Relaxed structures from a DFT study of the midpoint of the slip by 1/2[1-11] on (110) in W (Im-3m)

They can include metastable forms and reference structures, such as a clean host or a free molecule. Learned potentials proposed many of the starting structures, and made any amorphous part.

The alloy (W72), relaxed in r2SCAN with the slip held at 50% of its length:
72
Lattice="7.3183 -5.1748 0 1.8296 10.3497 0 -1.3722 0 13.638" pbc="T T T"
W 6.861 -3.881 1.272
W 3.202 -1.294 1.272
W 5.946 -1.294 1.272
W 2.287 1.294 1.272
W 5.031 1.294 1.272
W 7.776 1.294 1.272
W 1.372 3.881 1.272
W 4.117 3.881 1.272
W 6.861 3.881 1.272
W 3.202 6.469 1.272
W 5.946 6.469 1.272
W 2.287 9.056 1.272
W 5.031 -2.587 3.515
W 1.372 0 3.515
W 4.117 0 3.515
W 6.861 0 3.515
W 0.457 2.587 3.515
W 3.202 2.587 3.515
W 5.946 2.587 3.515
W 2.287 5.175 3.515
W 5.031 5.175 3.515
W 7.776 5.175 3.515
W 1.372 7.762 3.515
W 4.117 7.762 3.515
W 6.861 -3.881 5.753
W 3.202 -1.294 5.753
W 5.946 -1.294 5.753
W 2.287 1.294 5.753
W 5.031 1.294 5.753
W 7.776 1.294 5.753
W 1.372 3.881 5.753
W 4.117 3.881 5.753
W 6.861 3.881 5.753
W 3.202 6.469 5.753
W 5.946 6.469 5.753
W 2.287 9.056 5.753
W 5.031 -2.587 7.992
W 1.372 0 7.992
W 4.117 0 7.992
W 6.861 0 7.992
W 0.457 2.587 7.992
W 3.202 2.587 7.992
W 5.946 2.587 7.992
W 2.287 5.175 7.992
W 5.031 5.175 7.992
W 7.776 5.175 7.992
W 1.372 7.762 7.992
W 4.117 7.762 7.992
W 3.202 -1.294 10.23
W 5.946 -1.294 10.23
W -0.457 1.294 10.23
W 2.287 1.294 10.23
W 5.031 1.294 10.23
W 1.372 3.881 10.23
W 4.117 3.881 10.23
W 6.861 3.881 10.23
W 0.457 6.469 10.23
W 3.202 6.469 10.23
W 5.946 6.469 10.23
W 2.287 9.056 10.23
W 5.031 -2.587 12.473
W 1.372 0 12.473
W 4.117 0 12.473
W 6.861 0 12.473
W 0.457 2.587 12.473
W 3.202 2.587 12.473
W 5.946 2.587 12.473
W 2.287 5.175 12.473
W 5.031 5.175 12.473
W 7.776 5.175 12.473
W 1.372 7.762 12.473
W 4.117 7.762 12.473
